Relaxed crystal structures

EuSO4 (R3m), relaxed in r2SCAN+rVV10:
{"group": "R3m", "cell": {"a": 5.429, "c": 9.298}, "sites": [["Eu", "3a", 0, 0, 0], ["S", "3a", 0, 0, 0.4212], ["O", "3a", 0, 0, 0.263], ["O", "9b", 0.1496, 0.8504, 0.4698]]}

EuSO4 (I-4), relaxed in r2SCAN+rVV10:
{"group": "I-4", "cell": {"a": 6.052, "c": 4.039}, "sites": [["Eu", "2a", 0, 0, 0], ["S", "2c", 0, 0.5, 0.25], ["O", "8g", 0.1789, 0.4007, 0.0476]]}

EuCO3 (R32), relaxed in r2SCAN+rVV10:
{"group": "R32", "cell": {"a": 5.123, "c": 9.284}, "sites": [["Eu", "3a", 0, 0, 0], ["C", "3b", 0, 0, 0.5], ["O", "9e", 0.2515, 0, 0.5]]}

Eu(OH)Cl (P3m1), relaxed in r2SCAN+rVV10:
{"group": "P3m1", "cell": {"a": 4.051, "c": 4.869}, "sites": [["Eu", "1a", 0, 0, 0], ["O", "1b", "1/3", "2/3", 0.1355], ["H", "1b", "1/3", "2/3", 0.3343], ["Cl", "1c", "2/3", "1/3", 0.6128]]}

Eu(OH)Cl (R3m), relaxed in r2SCAN+rVV10:
{"group": "R3m", "cell": {"a": 4.064, "c": 14.845}, "sites": [["Eu", "3a", 0, 0, 0], ["Cl", "3a", 0, 0, 0.206], ["O", "3a", 0, 0, 0.7111], ["H", "3a", 0, 0, 0.7762]]}

Eu(OH)Br (R3m), relaxed in r2SCAN+rVV10:
{"group": "R3m", "cell": {"a": 4.104, "c": 15.734}, "sites": [["Eu", "3a", 0, 0, 0], ["Br", "3a", 0, 0, 0.2025], ["O", "3a", 0, 0, 0.7071], ["H", "3a", 0, 0, 0.7687]]}
